Relaxed structures: Ag(111) on ZnGa2O4(001) (spinel structure)

The metal film is strained to fit the substrate, and the learned potential PET-MAD placed it. DFT then relaxed the substrate's upper half and the film's two nearest planes, with the rest of the film rigid.

The substrate's slab alone (32 Ga, 64 O and 16 Zn atoms), relaxed in r2SCAN+rVV10:
112
Lattice="0 11.7472 0 -11.7472 0 0 0 0 27.6617" pbc="T T F"
Zn -2.971 1.386 5.5
O -8.822 5.505 5.52
Zn -8.845 7.26 5.5
O -2.948 11.378 5.52
O -5.825 3.109 5.816
O -0.064 3.116 5.792
O -11.687 5.662 5.837
O -5.949 5.655 5.812
O -11.698 8.982 5.816
O -5.938 8.989 5.792
O -5.813 11.536 5.837
O -0.075 11.529 5.812
O -8.811 3.104 6.032
O -2.947 3.091 5.965
Ga -10.335 4.307 5.982
Ga -7.298 4.307 5.978
Ga -4.499 4.455 6.044
Ga -1.386 4.456 6.042
O -2.939 5.584 6.001
O -8.821 8.965 5.965
O -2.938 8.977 6.032
Ga -4.461 10.181 5.982
Ga -1.425 10.181 5.978
Ga -10.373 10.328 6.044
Ga -7.26 10.33 6.042
O -8.812 11.458 6.001
Zn -5.89 1.45 6.826
Zn -0.024 1.449 6.78
Zn -5.898 7.323 6.78
Zn -0.017 7.323 6.826
Ga -8.805 2.901 7.93
O -10.123 4.416 7.949
Ga -2.933 5.865 7.937
Ga -2.932 8.774 7.93
O -4.25 10.29 7.949
Ga -8.807 11.738 7.937
O -10.163 1.445 7.998
O -7.507 4.427 7.955
O -4.261 4.379 7.982
O -1.622 4.367 7.987
O -4.289 7.319 7.998
O -7.495 10.241 7.987
O -10.135 10.252 7.982
O -1.633 10.301 7.955
O -7.484 1.445 8.068
O -4.246 1.422 8.074
O -1.64 1.423 8.084
Ga -2.947 2.925 8.084
O -10.119 7.296 8.074
O -7.513 7.297 8.084
O -1.61 7.319 8.068
Ga -8.82 8.798 8.084
Ga -8.821 5.813 8.22
Ga -2.947 11.687 8.22
Zn -5.874 4.405 9.057
Zn 0 4.405 9.057
Zn -5.874 10.279 9.057
Zn 0 10.279 9.057
Ga -10.335 1.459 9.898
Ga -4.463 7.332 9.898
O -8.851 0.16 10.036
Ga -7.35 1.459 10.02
O -8.85 2.765 10.025
O -2.958 2.796 10.042
O -2.978 6.033 10.036
Ga -1.477 7.333 10.023
O -2.977 8.639 10.026
O -8.832 8.669 10.042
O -5.898 0.146 10.13
O -2.958 0.116 10.112
O -5.91 2.782 10.125
O -8.832 5.99 10.112
O -0.024 6.019 10.129
O -0.035 8.656 10.124
O -11.738 0.155 10.157
Ga -4.411 1.472 10.173
Ga -1.502 1.474 10.177
O -11.727 2.774 10.152
O -5.865 6.029 10.157
Ga -10.284 7.346 10.173
Ga -7.376 7.347 10.177
O -5.853 8.647 10.152
Zn -8.827 4.381 11.328
Zn -2.954 4.388 11.283
Zn -8.827 10.263 11.282
Zn -2.954 10.255 11.329
O -4.685 1.467 12.107
O -1.291 1.468 12.082
Ga -5.819 3.017 12.071
Ga -0.095 2.984 12.123
Ga -11.692 5.782 12.067
Ga -5.97 5.815 12.12
O -10.559 7.341 12.107
O -7.167 7.342 12.081
Ga -11.691 8.892 12.069
Ga -5.97 8.858 12.123
Ga -5.819 11.657 12.069
Ga -0.095 11.689 12.12
O -7.174 1.458 12.162
O -1.301 7.332 12.153
O -10.494 4.33 12.299
O -7.161 4.34 12.316
O -4.614 4.466 12.274
O -1.293 4.457 12.29
O -4.621 10.204 12.299
O -1.286 10.213 12.315
O -10.487 10.341 12.274
O -7.168 10.331 12.291
O -10.629 1.458 12.533
O -4.758 7.331 12.532
Zn -8.878 1.429 12.609
Zn -3.008 7.302 12.599

The substrate's slab alone (32 Ga, 64 O and 16 Zn atoms), relaxed in r2SCAN+rVV10:
112
Lattice="0 11.7472 0 -11.7472 0 0 0 0 27.6617" pbc="T T F"
Zn -2.971 1.386 5.5
O -8.822 5.505 5.52
Zn -8.845 7.26 5.5
O -2.948 11.378 5.52
O -5.825 3.109 5.816
O -0.064 3.116 5.792
O -11.687 5.662 5.837
O -5.949 5.655 5.812
O -11.698 8.982 5.816
O -5.938 8.989 5.792
O -5.813 11.536 5.837
O -0.075 11.529 5.812
O -8.811 3.104 6.032
O -2.947 3.091 5.965
Ga -10.335 4.307 5.982
Ga -7.298 4.307 5.978
Ga -4.499 4.455 6.044
Ga -1.386 4.456 6.042
O -2.939 5.584 6.001
O -8.821 8.965 5.965
O -2.938 8.977 6.032
Ga -4.461 10.181 5.982
Ga -1.425 10.181 5.978
Ga -10.373 10.328 6.044
Ga -7.26 10.33 6.042
O -8.812 11.458 6.001
Zn -5.89 1.45 6.826
Zn -0.024 1.449 6.78
Zn -5.898 7.323 6.78
Zn -0.017 7.323 6.826
Ga -8.805 2.901 7.93
O -10.123 4.416 7.949
Ga -2.933 5.865 7.937
Ga -2.932 8.774 7.93
O -4.25 10.29 7.949
Ga -8.807 11.738 7.937
O -10.163 1.445 7.998
O -7.507 4.427 7.955
O -4.261 4.379 7.982
O -1.622 4.367 7.987
O -4.289 7.319 7.998
O -7.495 10.241 7.987
O -10.135 10.252 7.982
O -1.633 10.301 7.955
O -7.484 1.445 8.068
O -4.246 1.422 8.074
O -1.64 1.423 8.084
Ga -2.947 2.925 8.084
O -10.119 7.296 8.074
O -7.513 7.297 8.084
O -1.61 7.319 8.068
Ga -8.82 8.798 8.084
Ga -8.821 5.813 8.22
Ga -2.947 11.687 8.22
Zn -5.874 4.405 9.057
Zn 0 4.405 9.057
Zn -5.874 10.279 9.057
Zn 0 10.279 9.057
Ga -10.339 1.458 9.888
Ga -4.466 7.332 9.888
O -8.857 0.159 10.035
Ga -7.355 1.458 10.025
O -8.856 2.765 10.025
O -2.961 2.795 10.041
O -2.983 6.033 10.035
Ga -1.482 7.332 10.025
O -2.982 8.639 10.025
O -8.834 8.669 10.041
O -5.9 0.145 10.128
O -2.96 0.116 10.11
O -5.912 2.783 10.123
O -8.834 5.989 10.11
O -0.027 6.018 10.128
O -0.038 8.656 10.123
O -11.736 0.156 10.162
Ga -4.414 1.472 10.172
Ga -1.505 1.473 10.179
O -11.725 2.772 10.156
O -5.862 6.029 10.162
Ga -10.288 7.346 10.172
Ga -7.378 7.347 10.179
O -5.851 8.645 10.156
Zn -8.83 4.381 11.328
Zn -2.956 4.388 11.283
Zn -8.829 10.262 11.283
Zn -2.956 10.255 11.328
O -7.189 1.458 12.142
O -4.695 1.466 12.107
O -1.302 1.467 12.076
Ga -5.823 3.019 12.067
Ga -0.098 2.98 12.132
Ga -11.698 5.779 12.065
Ga -5.972 5.818 12.128
O -10.569 7.34 12.107
O -7.176 7.341 12.076
O -1.316 7.332 12.142
Ga -11.697 8.893 12.067
Ga -5.971 8.853 12.132
Ga -5.824 11.653 12.065
Ga -0.098 11.692 12.128
O -10.497 4.33 12.296
O -7.164 4.341 12.316
O -4.616 4.465 12.272
O -1.296 4.454 12.293
O -4.623 10.203 12.296
O -1.29 10.215 12.316
O -10.49 10.339 12.272
O -7.17 10.327 12.293
Zn -8.894 1.433 12.61
O -10.65 1.456 12.596
O -4.776 7.33 12.596
Zn -3.021 7.306 12.61

The strained film alone (80 Ag atoms), relaxed in r2SCAN+rVV10:
80
Lattice="0 11.7472 0 -11.7472 0 0 0 0 27.6617" pbc="T T F"
Ag -7.441 0.075 14.795
Ag -0.392 0.663 14.795
Ag -5.091 1.25 14.795
Ag -9.79 1.837 14.795
Ag -2.742 2.425 14.795
Ag -7.441 3.012 14.795
Ag -0.392 3.599 14.795
Ag -5.091 4.187 14.795
Ag -9.79 4.774 14.795
Ag -2.742 5.362 14.795
Ag -7.441 5.949 14.795
Ag -0.392 6.536 14.795
Ag -5.091 7.124 14.795
Ag -9.79 7.711 14.795
Ag -2.742 8.298 14.795
Ag -7.441 8.886 14.795
Ag -0.392 9.473 14.795
Ag -5.091 10.06 14.795
Ag -9.79 10.648 14.795
Ag -2.742 11.235 14.795
Ag -9.074 0.405 17.178
Ag -2.025 0.992 17.178
Ag -6.724 1.579 17.178
Ag -11.423 2.167 17.178
Ag -4.375 2.754 17.178
Ag -9.074 3.341 17.178
Ag -2.025 3.929 17.178
Ag -6.724 4.516 17.178
Ag -11.423 5.104 17.178
Ag -4.375 5.691 17.178
Ag -9.074 6.278 17.178
Ag -2.025 6.866 17.178
Ag -6.724 7.453 17.178
Ag -11.423 8.04 17.178
Ag -4.375 8.628 17.178
Ag -9.074 9.215 17.178
Ag -2.025 9.802 17.178
Ag -6.724 10.39 17.178
Ag -11.423 10.977 17.178
Ag -4.375 11.565 17.178
Ag -6.023 0.156 19.554
Ag -10.722 0.743 19.554
Ag -3.674 1.331 19.554
Ag -8.373 1.918 19.554
Ag -1.325 2.505 19.554
Ag -6.023 3.093 19.554
Ag -10.722 3.68 19.554
Ag -3.674 4.267 19.554
Ag -8.373 4.855 19.554
Ag -1.325 5.442 19.554
Ag -6.023 6.029 19.554
Ag -10.722 6.617 19.554
Ag -3.674 7.204 19.554
Ag -8.373 7.792 19.554
Ag -1.325 8.379 19.554
Ag -6.023 8.966 19.554
Ag -10.722 9.554 19.554
Ag -3.674 10.141 19.554
Ag -8.373 10.728 19.554
Ag -1.325 11.316 19.554
Ag -7.59 0.352 21.907
Ag -0.541 0.939 21.907
Ag -5.24 1.526 21.907
Ag -9.939 2.114 21.907
Ag -2.891 2.701 21.907
Ag -7.59 3.288 21.907
Ag -0.541 3.876 21.907
Ag -5.24 4.463 21.907
Ag -9.939 5.05 21.907
Ag -2.891 5.638 21.907
Ag -7.59 6.225 21.907
Ag -0.541 6.813 21.907
Ag -5.24 7.4 21.907
Ag -9.939 7.987 21.907
Ag -2.891 8.575 21.907
Ag -7.59 9.162 21.907
Ag -0.541 9.749 21.907
Ag -5.24 10.337 21.907
Ag -9.939 10.924 21.907
Ag -2.891 11.511 21.907
